Relaxed structures: Fm-3m Ar(100) on P4/mbm RbAlF4(001)

2 cells of Ar(100) on 1 of RbAlF4(001), with [010] along [100]; the film is strained by −2.0% and −2.0% in the plane and +3.3% along its normal. The learned potential PET-MAD placed the film on the substrate, for up to three pairs of terminations. DFT then relaxed up to 6 Å on each side of the interface, with the rest of the substrate held and the rest of the film rigid, and the same atoms of each slab alone.

The interface (Al6Ar14F24Rb6), relaxed in r2SCAN+rVV10:
50
Lattice="5.0745 0 0 0 5.0745 0 0 0 51.2" pbc="T T F"
Rb 5.069 2.533 6.575
F 2.532 2.54 7.373
F 5.064 5.07 7.373
F 1.499 1.03 9.142
F 4.051 1.52 9.138
Al 2.531 2.537 9.142
F 1.009 3.552 9.141
Al 5.068 5.074 9.142
F 3.562 4.043 9.152
F 5.071 0.003 10.904
F 2.53 2.534 10.904
Rb 2.537 0 12.291
Rb 0 2.537 12.291
F 0 0 13.645
F 2.537 2.537 13.645
Al 0 0 15.407
F 1.515 1.022 15.407
F 4.053 1.515 15.407
Al 2.537 2.537 15.407
F 1.022 3.559 15.407
F 3.559 4.053 15.407
F 0 0 17.17
F 2.537 2.537 17.17
Rb 2.537 0 18.524
Rb 0 2.537 18.524
F 5.072 0.003 19.898
F 2.541 2.537 19.898
F 1.029 3.568 21.645
Al 0 0.001 21.662
F 1.525 1.014 21.658
F 4.045 1.509 21.653
Al 2.537 2.539 21.662
F 3.55 4.063 21.66
F 2.533 2.54 23.427
F 0.004 5.073 23.427
Rb 2.541 0.003 24.245
Ar 3.852 1.339 27.735
Ar 1.313 3.876 27.728
Ar 1.402 1.429 30.531
Ar 3.938 3.967 30.533
Ar 4.084 1.575 33.288
Ar 1.546 4.112 33.288
Ar 1.546 1.575 35.963
Ar 4.084 4.112 35.963
Ar 4.084 1.575 38.637
Ar 1.546 4.112 38.637
Ar 1.539 1.567 41.481
Ar 4.076 4.104 41.481
Ar 4.065 1.552 44.26
Ar 1.528 4.089 44.26

The strained slab of Fm-3m Ar(100) alone (Ar14), relaxed in r2SCAN+rVV10:
14
Lattice="5.0745 0 0 0 5.0745 0 0 0 30.24" pbc="T T F"
Ar 4.327 1.829 6.846
Ar 1.794 4.357 6.844
Ar 1.806 1.85 9.627
Ar 4.335 4.384 9.621
Ar 4.351 1.862 12.424
Ar 1.813 4.399 12.424
Ar 1.813 1.862 15.098
Ar 4.351 4.399 15.098
Ar 4.351 1.862 17.773
Ar 1.813 4.399 17.773
Ar 1.806 1.855 20.617
Ar 4.343 4.392 20.617
Ar 4.332 1.84 23.396
Ar 1.795 4.377 23.396
